Relaxed structures: amorphous H45B30N25 at 1.892 g/cm³

A learned potential made each cell by melting and quenching, and DFT then relaxed it at 0 K.

A cell of the glass, at a fixed density (B43H65N36), relaxed in r2SCAN+rVV10:
144
Lattice="9.6835 0 0 0 9.6835 0 0 0 9.6835" pbc="T T T"
H 7.577 5.193 0.003
B 2.485 4.046 0.1
H 2.475 6.251 0.079
H 9.567 2.021 0.194
B 0.33 5.277 0.188
N 5.205 1.503 0.336
B 7.854 8.975 0.258
B 6.616 1.982 0.449
B 1.299 0.068 0.549
N 3.739 3.528 0.656
B 8.485 4.968 0.727
H 5.961 8.883 0.696
N 1.504 4.687 0.91
H 8.435 3.784 1.041
H 6.132 5.322 1.071
H 1.691 1.006 1.159
B 5.496 6.29 1.207
H 0.39 7.89 1.273
H 1.983 7.937 1.404
N 3.817 8.271 1.405
H 7.93 6.838 1.533
N 1.151 8.538 1.491
H 3.339 9.16 1.509
H 3.509 0.993 1.802
N 7.169 1.812 1.809
H 8.143 2.096 1.809
N 7.853 9.003 1.792
B 4.675 1.183 1.855
H 4.488 5.898 1.931
H 8.829 9.109 2.031
H 2.059 2.294 2.078
B 8.681 6.043 2.108
B 5.055 8.477 2.123
B 3.771 3.49 2.195
H 0.086 6.501 2.232
N 5.989 7.341 2.28
N 5.505 0.078 2.432
B 1.407 4.33 2.36
B 8.254 4.462 2.413
B 6.961 0.407 2.54
B 7.478 7.656 2.519
H 9.614 2.775 2.586
B 6.325 2.865 2.561
N 4.892 2.481 2.725
N 2.329 3.09 2.667
H 3.929 4.537 2.712
N 9.611 3.763 2.842
N 6.937 4.004 2.946
B 1.38 8.851 3.033
B 5.211 6.258 3.111
H 2.347 9.553 3.108
H 9.2 0.334 3.19
H 1.671 5.204 3.169
H 1.611 7.767 3.511
H 3.164 6.675 3.612
H 7.394 0.543 3.662
B 6.09 4.969 3.831
N 0.177 9.528 3.783
H 9.676 3.793 3.86
B 8.446 6.029 3.927
N 8.094 7.566 3.899
H 1.085 1.852 4.013
B 2.247 2.674 4.114
N 4.07 6.857 4.052
H 4.137 7.878 4.1
B 4.615 2.057 4.168
H 5.325 4.311 4.509
H 9.466 5.71 4.472
N 3.283 1.783 4.585
B 0.645 0.944 4.75
N 7.164 5.631 4.728
B 9.007 8.51 4.67
H 8.259 1.557 4.809
H 1.8 3.51 4.849
H 0.955 7.223 4.915
H 6.022 7.71 4.85
B 7.068 7.146 5.014
N 5.61 1.808 5.133
H 6.485 2.3 5.083
H 8.572 3.906 5.282
H 8.361 9.19 5.382
B 3.013 0.72 5.526
N 9.052 1.671 5.45
H 3.262 5.337 5.495
H 7.344 5.094 5.568
B 4.007 6.291 5.556
N 0.386 7.759 5.569
N 1.607 0.402 5.728
H 6.502 9.547 5.779
B 9.178 3.126 5.913
H 5.067 5.952 5.997
N 4.11 0.048 6.133
H 7.553 7.349 6.079
H 2.631 7.805 6.065
B 5.341 0.822 6.17
H 8.788 1.074 6.242
H 1.563 5.654 6.164
B 1.048 8.89 6.304
N 3.378 7.373 6.599
H 5.907 7.467 6.595
H 6.924 2.933 6.848
N 0.334 3.403 6.948
B 6.632 9.377 7.001
N 1.357 5.916 7.135
B 0.27 7.106 7.066
B 4.215 8.599 7.13
H 0.783 2.563 7.304
H 4.338 2.766 7.307
N 5.696 8.155 7.312
H 7.789 9.271 7.289
H 8.883 6.74 7.433
N 5.896 0.949 7.602
N 0.8 8.518 7.63
B 2.772 6.405 7.657
B 6.385 2.414 7.79
H 2.78 3.498 7.75
B 0.97 4.511 7.801
H 3.582 5.519 7.754
H 1.988 0.677 7.915
H 4.935 4.124 7.958
N 4.931 3.108 8.066
H 0.067 1 8.264
N 2.129 3.844 8.433
H 7.136 6.938 8.564
B 1.094 9.583 8.556
H 0.075 4.715 8.667
B 6.166 7.617 8.681
N 3.95 9.16 8.674
B 5.312 0.343 8.903
H 4.77 6.084 8.947
B 2.73 0.364 8.958
N 7.177 2.572 9.038
H 8.064 3.049 9.026
N 2.647 7.029 9.1
H 1.774 7.543 9.106
H 2.974 1.508 9.197
H 8.392 0.493 9.491
B 9.594 0.888 9.502
B 4.489 2.714 9.5
H 0.399 6.421 9.478
N 5.053 6.886 9.514
H 8.572 8.158 9.467
N 6.401 8.974 9.469
B 3.857 7.858 9.634

A cell of the glass, at a fixed density (B43H65N36), relaxed in r2SCAN+rVV10:
144
Lattice="9.6835 0 0 0 9.6835 0 0 0 9.6835" pbc="T T T"
B 5.511 2.004 0.082
N 9.207 5.353 0.099
H 6.941 8.479 0.298
B 0.372 0.582 0.445
B 7.821 5.642 0.446
H 3.857 7.873 0.507
H 1.697 3.845 0.592
H 9.405 9.227 0.62
B 6.546 9.529 0.674
H 9.057 1.388 0.832
H 6.5 3.746 0.84
H 9.164 7.396 0.884
H 5.268 9.297 0.934
N 5.033 5.551 0.996
H 2.77 1.134 1.062
H 3.129 3.21 1.435
B 2.054 7.082 1.377
N 3.483 7.593 1.414
N 4.946 1.808 1.503
B 1.625 0.961 1.573
B 6.064 4.619 1.597
B 0.212 1.819 1.78
B 3.464 2.172 1.904
N 7.34 5.529 1.865
B 0.987 9.194 1.851
B 5.399 0.465 2.019
H 1.689 4.71 1.971
H 1.233 7.976 2.024
H 3.559 8.413 2.037
N 6.923 0.291 2.112
H 7.473 1.145 2.08
H 5.399 2.546 2.078
B 4.451 6.463 2.057
H 9.456 4.267 2.216
H 8.096 5.096 2.4
B 1.98 5.757 2.467
B 6.937 6.816 2.532
H 5.681 4.092 2.634
H 0.001 9.21 2.637
B 9.473 3.175 2.715
H 7.297 3.039 2.756
N 5.585 7.181 2.803
N 7.938 7.738 2.864
B 0.501 0.742 2.98
N 3.498 5.707 2.997
H 8.878 7.411 3.018
H 3.816 4.743 3.061
N 4.617 9.545 3.064
B 7.476 9.063 3.231
N 3.181 1.891 3.301
N 8.039 3.013 3.457
B 5.34 8.375 3.602
B 3.795 0.744 3.819
H 7.97 2.089 3.892
N 1.288 5.865 3.936
H 8.067 0.04 4.005
N 0.815 3.258 3.959
H 6.893 4.917 3.968
B 2.383 2.868 4.134
H 6.436 8.819 4.133
H 2.93 3.893 4.209
B 0.45 4.687 4.255
B 2.853 6.173 4.293
N 0.385 0.889 4.433
H 0.397 8.293 4.42
H 5.875 1.965 4.486
B 7.658 4.156 4.505
N 2.563 7.623 4.492
H 4.772 3.571 4.802
B 1.163 7.193 4.756
H 4.78 8.101 4.786
N 8.91 4.915 4.866
H 5.613 5.903 4.872
B 0.524 2.205 4.99
H 7.995 6.961 5.141
N 3.549 0.24 5.217
B 3.518 8.369 5.244
H 2.379 2.384 5.259
B 5.553 2.802 5.323
B 0.415 9.38 5.286
H 2.591 0.552 5.438
H 3.821 4.642 5.452
N 3.344 5.539 5.627
N 6.819 3.663 5.709
B 8.682 6.11 5.699
H 8.434 8.225 5.652
H 6.907 0.095 5.758
N 5.686 6.086 5.878
H 6.286 6.91 5.936
H 1.414 9.276 5.927
N 0.399 6.812 6.117
H 2.542 5.258 6.187
N 8.943 8.924 6.228
H 7.36 3.035 6.299
B 4.369 0.783 6.39
N 0.314 2.594 6.398
B 7.81 0.163 6.539
H 2.697 3.175 6.518
H 0.733 3.507 6.54
N 4.947 2.032 6.556
B 6.55 4.922 6.592
H 0.912 6.073 6.607
B 4.311 6.32 6.565
N 3.748 7.843 6.684
H 5.325 9.389 6.752
N 7.891 5.654 6.953
H 2.807 7.688 7.065
B 0.074 7.942 7.162
N 8.002 1.408 7.272
B 9.007 2.395 7.399
N 3.085 3.419 7.418
H 8.447 4.945 7.435
H 3.595 0.343 7.461
H 6.832 7.576 7.456
B 4.388 8.982 7.464
B 4.337 2.828 7.639
H 5.985 4.576 7.582
H 1.586 5.076 7.591
H 4.3 5.853 7.646
H 1.083 8.484 7.582
H 7.012 9.313 7.697
B 7.568 6.76 7.977
B 7.154 0.815 8.185
B 2.342 4.374 8.281
N 8.922 7.479 8.36
N 8.774 3.268 8.521
H 4.706 8.943 8.597
H 7.784 3.367 8.738
H 8.631 8.37 8.772
H 3.059 5.089 8.939
H 0.72 0.71 8.983
N 4.85 2.927 8.967
H 1.995 6.303 9.131
H 4.912 7.153 9.079
H 1.664 7.912 9.126
H 1.41 2.661 9.188
B 9.632 4.141 9.237
N 6.922 6.178 9.205
N 1.369 3.671 9.321
N 6.51 1.031 9.421
H 4.353 3.631 9.514
B 5.555 6.302 9.593
B 9.623 6.791 9.638
N 1.484 7.044 9.641

A cell of the glass, at a fixed density (B45H66N37), relaxed in r2SCAN+rVV10:
148
Lattice="9.7965 0 0 0 9.7965 0 0 0 9.7965" pbc="T T T"
H 0.145 4.219 0.032
H 8.395 0.016 0.086
B 9.679 5.373 0.101
H 0.744 8.205 0.057
B 5.554 9.382 0.125
N 5.101 7.944 0.234
H 7.001 6.683 0.485
B 1.665 1.941 0.561
H 3.123 6.813 0.746
B 3.607 8.046 0.665
B 9.396 0.094 0.771
N 0.222 8.492 0.877
H 2.478 1.16 1.016
N 7.216 4.161 1.02
N 5.055 5.589 1.01
N 5.169 0.538 1.071
H 4.283 3.067 1.134
H 7.759 5.026 1.089
B 5.96 6.862 1.056
B 5.956 1.849 1.187
N 2.754 4.659 1.16
N 9.584 6.05 1.324
H 0.271 3.285 1.355
H 7.374 8.863 1.437
B 3.598 5.819 1.51
H 7.671 3.472 1.642
B 9.519 7.458 1.639
B 5.782 4.371 1.691
H 9.034 0.493 1.843
N 1.093 2.843 1.766
N 5.038 3.018 1.823
H 6.922 1.716 1.925
N 3.543 8.712 1.982
B 4.201 0.214 2.077
H 0.074 5.485 2.131
B 1.957 4.02 2.18
N 6.303 7.215 2.543
B 7.351 8.374 2.518
H 0.809 0.07 2.828
H 6.089 4.839 2.825
H 3.021 2.955 2.884
H 5.487 7.678 2.946
N 8.794 7.853 2.943
H 9.078 2.093 2.955
N 3.481 6.414 2.967
H 2.151 0.898 3.085
B 0.483 2.172 3.085
B 4.183 2.564 3.155
B 3.558 7.97 3.168
H 9.259 8.72 3.226
N 4.138 1.026 3.269
N 1.498 4.871 3.259
H 6.099 0.092 3.381
N 1.18 0.822 3.41
H 1.454 7.172 3.353
B 6.541 6.034 3.517
B 2.089 6.153 3.547
H 6.672 3.032 3.613
H 4.161 5.914 3.551
N 6.963 9.385 3.628
H 7.652 0.35 3.651
H 0.872 4.396 3.903
H 0.721 2.851 4.041
N 7.849 5.77 4.071
B 8.64 6.947 4.159
H 5.601 5.902 4.266
N 4.577 3.306 4.421
N 3.808 8.627 4.396
B 4.044 0.293 4.532
B 5.971 3.342 4.516
H 8.664 3.699 4.541
H 0.857 7.432 4.818
H 2.351 6.307 4.901
B 1.349 0.499 4.964
H 6.731 1.628 4.962
H 5.946 7.861 5.026
H 7.847 7.89 4.992
B 6.844 8.637 4.995
H 8.972 1.912 5.051
H 2.386 3.539 5.069
B 8.075 4.588 5.078
H 2.426 1.012 5.2
N 0.001 7.027 5.205
H 1.445 9.111 5.153
H 9.07 9.751 5.155
H 3.824 8.137 5.28
B 3.508 3.668 5.423
B 9.468 1.026 5.646
N 6.7 4.076 5.627
N 4.7 0.814 5.726
H 4.591 5.591 5.731
H 6.215 4.965 5.751
B 6.215 1.026 5.887
H 9.491 7.779 5.897
N 3.797 5.095 6.129
B 0.148 5.83 6.073
B 2.674 6.089 6.199
N 6.951 9.518 6.23
N 8.808 5.088 6.329
B 8.423 9.67 6.481
B 4.625 1.868 6.617
H 2.937 7.193 6.583
H 1.076 2.558 6.803
N 1.382 5.527 6.809
H 8.994 8.641 6.762
B 0.952 1.344 6.864
H 7.324 7.049 6.896
N 3.641 2.908 6.957
B 6.593 3.441 7.035
H 1.417 4.511 6.96
N 6.079 2.052 7.079
H 2.844 9.51 7.093
H 5.131 8.488 7.231
B 9.094 1.229 7.299
B 4.17 4.243 7.399
H 5.426 4.189 7.363
B 6.294 8.773 7.471
H 8.499 2.181 7.621
B 2.319 0.613 7.668
B 8.474 4.901 7.692
N 7.181 7.559 7.768
H 8.619 0.234 7.855
H 0.955 7.468 7.913
B 2.743 2.173 7.971
N 7.443 4.025 8.126
B 0.932 6.301 8.15
B 0.731 0.444 8.402
H 6.699 6.891 8.356
H 0.353 9.122 8.356
B 5.815 1.456 8.49
H 4.6 1.359 8.604
N 9.228 5.879 8.594
H 8.66 6.765 8.565
H 5.822 5.681 8.665
N 6.317 9.762 8.703
H 2.09 0.144 8.782
N 3.841 4.724 8.756
H 7.304 0.036 9.041
H 1.674 6.008 9.051
H 5.108 7.618 9.057
N 2.321 2.825 9.236
B 4.922 5.34 9.339
B 7.06 3.481 9.429
H 9.546 1.866 9.553
N 6.366 2.309 9.584
B 2.888 4.054 9.64
H 2.907 8.403 9.561
N 0.451 1.156 9.775

A cell of the glass, at a fixed density (B43H65N36), relaxed in r2SCAN+rVV10:
144
Lattice="9.6835 0 0 0 9.6835 0 0 0 9.6835" pbc="T T T"
B 8.702 5.939 0.028
H 4.733 7.777 0.081
H 2.29 9.261 0.069
H 2.988 5.816 0.187
B 1.222 7.174 0.242
N 2.72 6.8 0.268
H 0.717 0.936 0.432
H 6.289 8.154 0.38
H 6.192 3.338 0.503
B 9.23 0.935 0.63
B 6.807 9.181 0.66
B 6.792 2.343 0.765
H 9.192 4.109 0.803
N 0.273 6.173 0.76
H 2.912 3.482 0.907
H 7.618 5.832 0.865
H 3.254 1.116 1.148
H 5.189 5.826 1.187
B 8.444 9.188 1.213
B 8.432 2.33 1.347
H 1.352 8.11 1.269
H 9.031 8.185 1.291
B 5.979 0.883 1.365
H 1.684 1.115 1.601
H 0.657 3.356 1.641
H 5.847 4.371 1.595
H 4.847 0.858 1.652
N 9.301 3.555 1.664
B 2.408 7.42 1.679
N 2.442 3.606 1.806
N 5.729 5.345 1.914
N 2.641 1.141 1.969
B 0.645 5.748 2.026
B 7.158 6.02 2.044
H 2.726 4.527 2.122
H 7.005 7.188 2.183
B 8.645 0.89 2.268
N 3.344 8.364 2.301
B 7.162 9.682 2.313
B 7.116 1.759 2.358
N 1.729 6.448 2.699
H 9.018 7.59 2.686
B 2.862 2.499 2.787
B 2.933 9.626 2.839
B 9.218 4.581 2.853
H 4.058 2.51 3.018
N 8.008 5.385 3.092
B 4.333 7.728 3.106
H 0.688 1.651 3.331
H 6.781 2.345 3.31
B 5.027 5.37 3.261
H 6.918 9.058 3.292
H 0.47 9.677 3.329
N 9.65 0.881 3.368
H 5.296 8.317 3.45
N 4.098 6.38 3.544
N 9.407 7.759 3.608
B 1.018 7.265 3.794
H 6.043 3.626 3.866
N 2 2.409 4.049
B 2.675 6.104 4.034
N 5.356 4.323 4.12
N 2.682 0.055 4.195
N 0.132 4.191 4.238
H 5.212 1.875 4.39
H 3.455 4.171 4.367
B 7.672 5.789 4.501
B 8.375 8.107 4.611
N 2.638 4.705 4.68
H 0.172 5.107 4.711
H 2.742 8.873 4.729
H 5.325 0.311 4.768
B 9.162 1.023 4.819
B 1.503 3.598 4.797
B 2.15 1.224 4.889
N 1.871 7.067 4.901
N 8.332 2.243 5.018
B 8.611 3.59 4.968
N 7.391 7.118 4.985
H 5.337 4.534 5.106
N 5.35 1.244 5.171
H 7.39 2.005 5.332
N 7.743 4.678 5.422
N 8.662 9.339 5.354
H 4.439 8.303 5.629
H 2.849 4.964 5.654
N 0.819 0.956 5.755
H 3.126 1.567 5.826
H 9.61 6.323 5.751
B 1.007 6.732 6.121
B 0.18 9.317 6.075
B 4.407 1.434 6.274
N 1.24 3.378 6.294
H 4.384 3.526 6.289
H 4.403 5.455 6.397
H 6.687 9.3 6.397
B 7.101 7.242 6.497
B 7.234 4.743 6.744
B 0.939 2.027 6.835
B 4.743 8.495 6.775
H 2.392 9.233 6.829
N 0.592 8.122 6.866
N 6.289 8.503 6.906
N 4.625 2.823 6.985
H 7.704 1.514 7.085
H 5.649 2.905 7.083
H 8.142 7.333 7.092
N 4.284 0.272 7.242
N 1.532 5.77 7.16
N 6.47 5.995 7.199
H 3.268 7.098 7.157
B 1.235 4.376 7.326
B 4.874 5.861 7.45
H 9.431 7.835 7.384
H 9.482 2.163 7.472
H 1.328 8.356 7.527
N 7.457 3.71 7.658
N 4.136 7.31 7.655
B 2.845 0.15 7.764
B 8.097 2.378 7.806
H 6.546 8.7 7.878
N 1.922 1.453 7.963
H 4.85 0.506 8.062
H 1.646 6.193 8.069
H 2.89 3.712 8.184
H 6.821 6.129 8.155
H 2.475 2.253 8.307
H 8.448 9.223 8.323
B 4.067 3.538 8.373
H 0.915 4.012 8.432
H 5.968 1.156 8.457
H 7.148 3.977 8.583
N 4.691 4.893 8.594
H 1.304 1.225 8.744
H 8.32 6.841 9.027
N 2.962 9.068 9.028
H 5.548 4.807 9.128
B 3.709 7.757 9.125
H 0.812 7.929 9.127
H 8.583 4.845 9.242
B 8.102 0.088 9.316
H 4.239 2.742 9.283
B 6.589 0.966 9.424
B 8.104 1.842 9.377

A cell of the glass, at a fixed density (B43H65N36), relaxed in r2SCAN+rVV10:
144
Lattice="9.6835 0 0 0 9.6835 0 0 0 9.6835" pbc="T T T"
H 0.934 2.64 0.032
B 4.916 7.038 0.015
H 7.817 1.437 0.06
H 9.506 1.07 0.19
B 1.077 1.456 0.157
H 7.541 8.615 0.287
N 5.039 5.616 0.366
H 5.058 0.176 0.478
B 6.052 2.535 0.601
H 0.525 5.817 0.597
H 2.588 5.469 0.686
H 7.85 3.591 0.766
B 5.965 0.662 1.026
H 6.515 4.472 1.012
H 3.515 0.01 1.114
N 4.224 7.559 1.152
B 3.112 8.448 1.248
N 6.985 3.594 1.318
H 6.596 7.293 1.299
H 7.959 5.634 1.436
B 7.22 8.275 1.521
N 1.659 1.183 1.574
H 5.499 1.775 1.593
H 2.202 2.077 1.596
H 2.651 3.389 1.571
H 4.661 3.639 1.56
B 4.277 6.117 1.639
H 9.283 7.715 1.586
N 2.844 5.558 1.671
H 0.025 2.393 1.846
N 6.642 9.523 1.999
H 2.269 6.29 2.086
H 5.048 3.558 2.221
H 0.64 6.515 2.221
N 8.536 7.931 2.235
B 2.82 0.419 2.279
B 2.467 4.267 2.407
N 8.226 5.426 2.399
H 7.304 0.347 2.56
B 0.608 1.575 2.584
N 2.442 8.631 2.622
H 1.447 8.439 2.693
H 8.842 8.782 2.732
N 0.979 4.405 2.764
B 7.525 4.062 2.862
B 0.116 5.626 2.852
N 5.05 5.858 2.884
B 0.227 3.265 2.953
H 5.007 8.88 2.991
N 3.57 1.241 3.135
B 8.221 6.725 3.226
N 9.277 0.82 3.358
N 8.553 3.157 3.396
B 4.972 4.566 3.389
B 5.651 7.011 3.446
H 1.148 2.359 3.455
N 3.528 3.913 3.572
B 8.23 1.81 3.714
H 3.028 6.741 3.705
N 4.749 8.216 3.739
B 3.843 2.363 3.83
B 3.206 7.93 3.803
N 6.317 3.992 3.941
N 6.972 7.185 3.888
H 9.612 0.218 4.109
N 6.92 1.506 4.18
B 6.031 2.565 4.438
H 3.196 4.272 4.491
B 9.48 6.305 4.549
H 7.979 9.158 4.589
H 0.969 6.059 4.653
H 9.412 7.471 4.867
B 7.149 8.285 4.875
B 6.704 0.27 4.984
N 4.73 2.393 5.048
B 5.392 8.843 4.983
H 5.135 0.352 5.114
H 7.267 5.78 5.11
H 1.769 7.598 5.136
N 2.562 8.245 5.145
H 1.666 1.648 5.28
B 6.815 4.544 5.374
H 4.507 3.218 5.607
B 8.437 5.403 5.56
H 1.772 3.802 5.697
H 3.209 1.395 5.779
H 8.958 2.939 5.948
H 7.493 7.865 5.945
N 2.223 1.204 6.008
H 5.893 4.924 6.042
H 2.165 5.357 5.971
H 7.012 0.528 6.075
N 2.479 4.403 6.116
H 5.367 7.154 6.128
H 0.726 9.234 6.117
B 1.951 9.369 6.075
N 4.983 8.096 6.223
B 8.19 3.779 6.309
B 3.422 7.807 6.418
H 3.337 6.64 6.695
H 8.292 6.164 6.756
H 7.644 9.191 7.032
H 7.245 1.776 7.179
B 6.916 2.951 7.189
B 8.859 5.095 7.164
H 0.382 5.261 7.158
H 0.879 2.53 7.283
H 5.758 3.108 7.259
N 2.728 8.832 7.268
B 1.871 1.862 7.443
H 4.39 0.945 7.529
B 2.67 4.04 7.515
H 1.391 6.761 7.463
B 5.512 8.659 7.58
N 5.187 0.409 7.799
H 9.003 1.037 7.944
N 3.047 2.712 7.915
N 7.147 9.093 7.914
H 4.794 4.81 7.951
H 5.615 6.676 7.96
B 8.03 4.015 8.076
B 1.118 5.858 8.191
B 6.457 0.719 8.293
H 7.06 4.619 8.477
N 5.273 7.495 8.458
B 2.288 9.216 8.478
B 0.041 0.416 8.648
N 1.521 0.788 8.551
N 2.106 4.879 8.552
H 7.777 7.087 8.749
H 8.712 3.374 8.833
B 7.985 8.272 8.851
B 3.842 2.371 9.03
N 9.434 8.684 8.954
B 4.933 4.572 9.127
H 8.998 6.322 9.243
H 2.691 7.418 9.223
H 1.825 4.252 9.306
N 0.331 6.353 9.431
B 0.711 7.818 9.407
N 4.924 3.168 9.54
H 3.611 1.374 9.618
N 6.817 1.414 9.568
N 2.156 8.204 9.613

A cell of the glass, at a fixed density (B43H65N36), relaxed in r2SCAN+rVV10:
144
Lattice="9.6835 0 0 0 9.6835 0 0 0 9.6835" pbc="T T T"
B 9.303 0.759 0.022
N 4.246 8.192 0.072
B 3.255 2.549 0.185
N 1.454 7.302 0.24
B 3.359 9.358 0.166
N 9.459 5.469 0.611
H 6.183 6.094 0.639
N 9.481 9.039 0.58
N 7.973 3.405 0.718
N 0.537 1.762 0.772
N 2.322 5.14 0.851
B 2.43 6.556 0.946
H 4.759 7.866 0.88
B 1.166 8.512 0.867
B 0.967 4.771 1.121
H 9.629 2.4 1.311
H 5.348 3.466 1.306
N 2.261 9.477 1.278
H 2.976 4.608 1.405
N 2.906 2.246 1.531
H 7.344 8.092 1.503
H 8.956 9.169 1.466
B 1.751 1.288 1.631
H 4.963 0.563 1.746
H 0.789 3.871 1.833
B 7.29 3.982 1.825
H 3.132 6.996 1.795
B 8.821 5.958 1.937
H 7.993 0.626 2.104
N 5.88 3.876 2.063
B 7.822 7.274 2.213
H 2.672 9.11 2.154
B 3.936 2.13 2.544
H 0.728 7.858 2.458
H 5.171 8.196 2.477
N 4.929 1.154 2.569
N 8.091 4.814 2.788
B 9.526 7.144 2.899
H 8.636 8.104 2.89
N 1.286 1.132 3.127
H 9.564 2.837 3.141
B 7.635 0.349 3.192
H 0.459 0.518 3.184
H 8.795 4.2 3.199
H 2.698 5.061 3.179
H 6.552 9.336 3.183
B 5.405 7.38 3.314
H 1.723 3.315 3.445
B 5.359 3.919 3.391
N 6.844 6.907 3.402
H 4.544 6.587 3.526
H 2.578 7.405 3.485
B 5.976 0.799 3.58
H 1.976 0.576 3.661
B 0.833 2.459 3.727
N 4.004 3.183 3.664
B 2.775 4.156 3.938
B 7.205 5.468 3.899
H 7.733 2.683 4.01
H 9.596 7.025 4.081
H 7.229 7.542 4.13
N 2.366 8.184 4.108
B 7.381 1.596 4.28
N 6.084 4.576 4.37
H 4.226 2.675 4.533
H 1.435 7.96 4.454
H 5.269 8.258 4.523
B 8.435 0.134 4.623
H 9.624 0.206 4.774
H 3.037 8.09 4.86
H 3.985 9.64 4.94
H 4.497 5.624 5.12
B 5.14 9.423 5.108
B 5.976 1.277 5.245
N 0.541 2.513 5.238
N 2.373 4.398 5.301
H 9.224 2.368 5.413
N 7.863 5.523 5.365
H 0.865 3.464 5.531
H 8.843 5.285 5.47
H 7.159 7.911 5.487
H 5.239 2.155 5.58
B 6.818 4.379 5.677
H 1.059 1.826 5.799
H 2.614 3.559 5.831
H 7.772 6.462 5.766
H 0.202 6.89 5.75
B 7.545 0.911 5.883
H 7.442 3.388 5.888
B 7.699 8.862 5.947
H 3.141 0.565 5.988
N 4.132 6.03 5.98
B 2.768 5.475 6.243
H 1.954 6.498 6.188
B 6.197 0.003 6.432
H 0.729 8.958 6.354
H 3.826 7.677 6.544
H 5.144 3.804 6.634
H 8.023 1.59 6.738
H 3.281 2.734 6.671
B 0.809 6.919 6.774
H 8.48 8.521 6.762
N 2.642 0.682 6.874
N 5.828 4.514 6.906
B 5.102 5.813 6.994
N 1.106 8.405 7.132
N 3.622 8.098 7.448
B 2.846 1.94 7.461
H 4.614 2.122 7.536
B 2.526 9.02 7.549
H 9.128 1.326 7.605
N 2.463 4.915 7.683
H 0.923 0.664 7.816
H 2.943 4.052 7.937
H 8.003 5.615 7.857
N 0.369 6.091 7.883
H 0.417 8.554 7.871
N 5.931 0.354 8.007
B 5.646 1.788 7.979
B 0.934 4.802 8.029
B 6.439 4.154 8.232
N 5.371 6.528 8.177
H 7.115 7.739 8.193
H 5.104 9.483 8.231
N 0.187 1.16 8.287
H 2.756 5.597 8.388
N 6.517 2.735 8.521
B 4.432 7.591 8.487
N 7.552 5.094 8.611
N 0.226 3.742 8.654
N 2.364 2.344 8.763
H 2.462 9.348 8.82
B 7.118 0.003 8.863
N 7.569 8.354 8.852
B 0.874 2.414 9.009
H 5.54 4.606 9.2
B 6.194 5.752 9.187
B 0.152 6.65 9.333
B 8.708 4.401 9.491
B 8.74 7.929 9.491
H 3.925 0.712 9.631
N 7.819 1.005 9.592
B 7.414 2.361 9.561
H 4.335 3.023 9.654
